Relaxed structures from a DFT study of F on O's site in ZnO (P63mc)

They can include metastable forms, forms that only their symmetry keeps from distorting, and reference structures, such as a clean host or a free molecule. Many lattices were held, and may come from another functional. Learned potentials proposed many of the starting structures, and made any amorphous part.

A supercell with the defect (1 F, 35 O and 36 Zn atoms, charge +1), relaxed in r2SCAN:
72
Lattice="1.6177 -8.4059 -5.2115 -1.6177 8.4059 -5.2115 9.7063 0 -5.2115" pbc="T T T"
O 8.1 -0.937 -13.668
Zn 9.72 -1.863 -13.025
Zn 8.113 0.948 -13.034
O 9.708 -1.869 -11.055
O 4.855 0.923 -11.057
O 8.093 0.925 -11.06
O 8.089 6.538 -11.058
O 8.08 -4.666 -11.045
O 6.472 -1.879 -11.047
O 6.481 3.726 -11.037
Zn 6.47 -3.736 -10.394
Zn 9.713 -3.726 -10.415
Zn 1.617 -0.932 -10.434
Zn 4.842 -0.937 -10.412
Zn 8.102 -0.935 -10.415
Zn 3.234 1.848 -10.436
Zn 6.474 1.846 -10.436
Zn 8.105 4.677 -10.438
O 1.621 -0.938 -8.458
O 0.015 1.875 -8.457
O 3.248 1.864 -8.456
O 6.46 1.862 -8.456
O 1.618 4.682 -8.456
O 8.086 4.679 -8.458
O 8.091 -6.551 -8.437
O 3.237 -3.733 -8.446
O 6.47 -3.742 -8.415
O 9.702 -3.736 -8.445
O 4.854 -0.936 -8.442
O 8.084 -0.939 -8.445
F 4.855 4.673 -8.439
Zn 6.455 -7.461 -7.82
Zn 1.63 -4.671 -7.824
Zn 4.835 -4.679 -7.822
Zn 8.102 -4.685 -7.824
Zn 3.233 -1.866 -7.819
Zn 6.47 -1.858 -7.821
Zn 9.708 -1.867 -7.822
Zn 1.615 0.916 -7.826
Zn 4.853 0.922 -7.806
Zn 8.095 0.92 -7.823
Zn 3.081 3.648 -7.76
Zn 6.627 3.644 -7.758
Zn -0.012 3.737 -7.823
Zn 1.599 6.548 -7.813
Zn 4.855 6.721 -7.758
O 1.622 0.94 -5.852
O 3.233 -7.472 -5.848
O 1.609 -4.667 -5.849
O 4.845 -4.676 -5.823
O 3.233 -1.866 -5.844
O 6.472 -1.86 -5.822
O 4.853 0.938 -5.835
O 8.084 0.942 -5.847
O 0.009 3.735 -5.848
O 3.245 3.742 -5.837
O 1.62 6.536 -5.843
Zn 6.473 -3.739 -5.411
Zn 1.619 -6.535 -5.224
Zn 3.218 -3.727 -5.225
Zn 1.617 -0.925 -5.219
Zn 4.838 -0.929 -5.22
Zn 8.104 -0.922 -5.225
Zn 0.002 1.867 -5.22
Zn 3.233 1.861 -5.204
Zn 6.469 1.859 -5.197
Zn 1.611 4.679 -5.205
O 1.612 -0.931 -3.244
O 4.843 -0.94 -3.241
O -0.012 1.873 -3.243
O 3.225 1.867 -3.234
Zn 1.602 0.933 -2.613

A supercell with the defect (1 F, 35 O and 36 Zn atoms, charge +1), relaxed in HSE06:
72
Lattice="1.6177 -8.4059 -5.2115 -1.6177 8.4059 -5.2115 9.7063 0 -5.2115" pbc="T T T"
O 8.096 -0.937 -13.665
Zn 9.718 -1.864 -13.027
Zn 8.113 0.949 -13.035
O 9.705 -1.869 -11.055
O 4.856 0.925 -11.056
O 8.093 0.926 -11.058
O 8.087 6.536 -11.056
O 8.08 -4.668 -11.045
O 6.471 -1.878 -11.045
O 6.479 3.727 -11.039
Zn 6.471 -3.737 -10.397
Zn 9.713 -3.726 -10.417
Zn 1.615 -0.933 -10.434
Zn 4.84 -0.936 -10.412
Zn 8.102 -0.933 -10.416
Zn 3.235 1.849 -10.437
Zn 6.475 1.848 -10.436
Zn 8.104 4.675 -10.438
O 1.619 -0.939 -8.456
O 0.015 1.875 -8.454
O 3.247 1.865 -8.454
O 6.464 1.863 -8.453
O 1.618 4.681 -8.454
O 8.088 4.677 -8.455
O 8.092 -6.55 -8.438
O 3.238 -3.732 -8.446
O 6.471 -3.741 -8.416
O 9.702 -3.736 -8.445
O 4.852 -0.933 -8.441
O 8.085 -0.939 -8.445
F 4.854 4.672 -8.441
Zn 6.457 -7.46 -7.82
Zn 1.634 -4.671 -7.824
Zn 4.836 -4.679 -7.827
Zn 8.103 -4.684 -7.828
Zn 3.232 -1.865 -7.818
Zn 6.468 -1.855 -7.827
Zn 9.707 -1.867 -7.821
Zn 1.615 0.915 -7.826
Zn 4.854 0.925 -7.808
Zn 8.099 0.92 -7.823
Zn 3.079 3.647 -7.759
Zn 6.628 3.644 -7.757
Zn -0.013 3.738 -7.824
Zn 1.6 6.549 -7.814
Zn 4.853 6.721 -7.756
O 1.623 0.938 -5.85
O 3.234 -7.472 -5.845
O 1.61 -4.667 -5.848
O 4.846 -4.676 -5.827
O 3.232 -1.867 -5.842
O 6.47 -1.861 -5.826
O 4.854 0.938 -5.835
O 8.086 0.941 -5.845
O 0.008 3.736 -5.847
O 3.244 3.741 -5.836
O 1.619 6.537 -5.842
Zn 6.472 -3.737 -5.419
Zn 1.62 -6.534 -5.223
Zn 3.22 -3.729 -5.225
Zn 1.615 -0.928 -5.218
Zn 4.838 -0.929 -5.222
Zn 8.102 -0.924 -5.226
Zn 0.004 1.867 -5.22
Zn 3.233 1.858 -5.204
Zn 6.471 1.856 -5.199
Zn 1.61 4.68 -5.206
O 1.611 -0.932 -3.241
O 4.844 -0.938 -3.24
O -0.009 1.873 -3.242
O 3.226 1.867 -3.232
Zn 1.604 0.932 -2.611

A supercell with the defect (1 F, 35 O and 36 Zn atoms, charge +1), relaxed in PBEsol:
72
Lattice="1.6177 -8.4059 -5.2115 -1.6177 8.4059 -5.2115 9.7063 0 -5.2115" pbc="T T T"
O 8.1 -0.936 -13.669
Zn 9.72 -1.862 -13.025
Zn 8.111 0.948 -13.033
O 9.706 -1.869 -11.056
O 4.856 0.924 -11.057
O 8.093 0.926 -11.059
O 8.09 6.537 -11.057
O 8.083 -4.669 -11.045
O 6.472 -1.877 -11.045
O 6.482 3.726 -11.039
Zn 6.472 -3.737 -10.401
Zn 9.714 -3.726 -10.416
Zn 1.618 -0.933 -10.432
Zn 4.842 -0.936 -10.41
Zn 8.103 -0.933 -10.415
Zn 3.234 1.848 -10.437
Zn 6.475 1.847 -10.437
Zn 8.105 4.676 -10.437
O 1.62 -0.937 -8.457
O 0.013 1.874 -8.457
O 3.246 1.862 -8.457
O 6.462 1.86 -8.457
O 1.615 4.684 -8.457
O 8.089 4.68 -8.458
O 8.09 -6.55 -8.438
O 3.236 -3.732 -8.446
O 6.47 -3.741 -8.422
O 9.701 -3.736 -8.446
O 4.852 -0.934 -8.441
O 8.085 -0.938 -8.445
F 4.853 4.671 -8.439
Zn 6.456 -7.46 -7.819
Zn 1.632 -4.671 -7.823
Zn 4.837 -4.678 -7.824
Zn 8.101 -4.683 -7.825
Zn 3.232 -1.865 -7.817
Zn 6.469 -1.858 -7.824
Zn 9.708 -1.867 -7.82
Zn 1.614 0.917 -7.824
Zn 4.853 0.924 -7.805
Zn 8.097 0.921 -7.821
Zn 3.072 3.644 -7.758
Zn 6.632 3.641 -7.756
Zn -0.013 3.737 -7.822
Zn 1.6 6.55 -7.812
Zn 4.854 6.727 -7.756
O 1.622 0.938 -5.851
O 3.233 -7.473 -5.847
O 1.611 -4.668 -5.849
O 4.844 -4.677 -5.826
O 3.232 -1.866 -5.843
O 6.472 -1.858 -5.826
O 4.854 0.939 -5.836
O 8.086 0.941 -5.846
O 0.009 3.735 -5.848
O 3.243 3.74 -5.836
O 1.62 6.537 -5.843
Zn 6.473 -3.737 -5.415
Zn 1.62 -6.534 -5.222
Zn 3.219 -3.727 -5.225
Zn 1.615 -0.928 -5.217
Zn 4.838 -0.928 -5.222
Zn 8.104 -0.923 -5.226
Zn 0.003 1.867 -5.219
Zn 3.233 1.858 -5.202
Zn 6.471 1.856 -5.197
Zn 1.611 4.679 -5.204
O 1.611 -0.931 -3.243
O 4.842 -0.938 -3.243
O -0.01 1.873 -3.244
O 3.225 1.867 -3.233
Zn 1.602 0.933 -2.61

A supercell with the defect (1 F, 35 O and 36 Zn atoms, charge +1), relaxed in RPBE:
72
Lattice="1.6177 -8.4059 -5.2115 -1.6177 8.4059 -5.2115 9.7063 0 -5.2115" pbc="T T T"
O 8.103 -0.94 -13.671
Zn 9.722 -1.86 -13.023
Zn 8.117 0.945 -13.037
O 9.706 -1.869 -11.054
O 4.856 0.918 -11.06
O 8.094 0.922 -11.062
O 8.09 6.538 -11.061
O 8.077 -4.666 -11.044
O 6.473 -1.884 -11.045
O 6.484 3.724 -11.029
Zn 4.856 4.667 -10.616
Zn 6.472 -3.738 -10.387
Zn 9.71 -3.727 -10.416
Zn 1.618 -0.933 -10.436
Zn 4.846 -0.941 -10.41
Zn 8.1 -0.936 -10.415
Zn 3.236 1.843 -10.439
Zn 6.474 1.841 -10.439
Zn 8.109 4.677 -10.441
O 1.622 -0.936 -8.46
O 0.017 1.876 -8.459
O 3.254 1.864 -8.46
O 6.455 1.861 -8.46
O 1.619 4.689 -8.461
O 8.084 4.685 -8.461
O 8.092 -6.553 -8.434
O 3.237 -3.733 -8.445
O 6.47 -3.744 -8.408
O 9.7 -3.737 -8.444
O 4.856 -0.937 -8.439
O 8.082 -0.939 -8.444
F 4.854 4.673 -8.438
Zn 6.455 -7.466 -7.824
Zn 1.626 -4.668 -7.828
Zn 4.835 -4.68 -7.814
Zn 8.103 -4.688 -7.816
Zn 3.232 -1.866 -7.821
Zn 6.47 -1.86 -7.814
Zn 9.707 -1.866 -7.825
Zn 1.62 0.92 -7.829
Zn 4.854 0.921 -7.802
Zn 8.092 0.923 -7.825
Zn 3.079 3.649 -7.763
Zn 6.625 3.645 -7.759
Zn -0.009 3.74 -7.827
Zn 1.597 6.552 -7.81
Zn 4.856 6.72 -7.759
O 1.606 -4.666 -5.852
O 1.623 0.942 -5.854
O 0.012 3.735 -5.851
O 3.232 -7.472 -5.849
O 4.843 -4.678 -5.815
O 3.231 -1.865 -5.847
O 6.472 -1.857 -5.815
O 4.853 0.941 -5.832
O 8.084 0.945 -5.848
O 3.249 3.743 -5.836
O 1.621 6.535 -5.841
Zn 1.619 -6.533 -5.225
Zn 3.215 -3.726 -5.228
Zn 1.615 -0.924 -5.221
Zn 4.835 -0.928 -5.222
Zn 8.107 -0.92 -5.228
Zn 0.002 1.867 -5.224
Zn 3.232 1.863 -5.202
Zn 6.471 1.86 -5.194
Zn 1.614 4.677 -5.205
O 1.61 -0.929 -3.246
O 4.841 -0.944 -3.244
O -0.016 1.876 -3.247
O 3.223 1.867 -3.231
Zn 1.597 0.935 -2.614
